Relaxed surfaces of SrBa2In2O6 (I4/mmm)

Miller indices refer to the conventional cell with roughly a = 4.2 Å, c = 21.1 Å. A slab's termination, or an adsorbate's site, needn't be the most stable one. Unless it was free, the lattice is the bulk crystal's, which may come from another functional.

A (001) slab (2 Ba, 2 In, 6 O and 1 Sr atoms), relaxed in r2SCAN:
11
Lattice="4.1644 0 0 0 4.1644 0 0 0 24.0581" pbc="T T F"
O 0 0 7.919
Ba 2.082 2.082 8.214
In 0 0 9.986
O 2.082 0 10.395
O 0 2.082 10.395
Sr 2.082 2.082 12.029
O 2.082 0 13.663
O 0 2.082 13.663
In 0 0 14.072
Ba 2.082 2.082 15.844
O 0 0 16.139

A (101) slab (6 Ba, 6 In, 18 O and 3 Sr atoms), relaxed in r2SCAN:
33
Lattice="4.1644 0 0 -2.0822 10.726 0 0 0 27.4225" pbc="T T F"
O 0 2.012 7.888
In 2.082 2.509 8.124
O 2.082 4.428 8.836
Ba 2.082 6.981 9.054
O 0 8.821 9.195
Sr 2.082 10.686 9.59
O 2.082 1.392 9.912
Ba 0 3.795 10.45
O 0 6.28 10.971
In 0 8.366 11.266
O 2.082 8.759 11.336
O 0 1.166 11.944
In 2.082 1.558 12.047
O 2.082 3.608 12.502
Ba 2.082 6.18 13.001
O 0 8.339 13.401
Sr 2.082 9.918 13.711
O 2.082 0.77 14.022
Ba 0 2.929 14.422
O 0 5.501 14.92
In 0 7.551 15.375
O 2.082 7.943 15.478
O 0 0.35 16.086
In 2.082 0.744 16.157
O 2.082 2.829 16.451
Ba 2.082 5.314 16.973
O 0 7.717 17.511
Sr 2.082 9.149 17.833
O 2.082 0.288 18.227
Ba 0 2.129 18.368
O 0 4.681 18.586
In 0 6.6 19.299
O 2.082 7.097 19.535
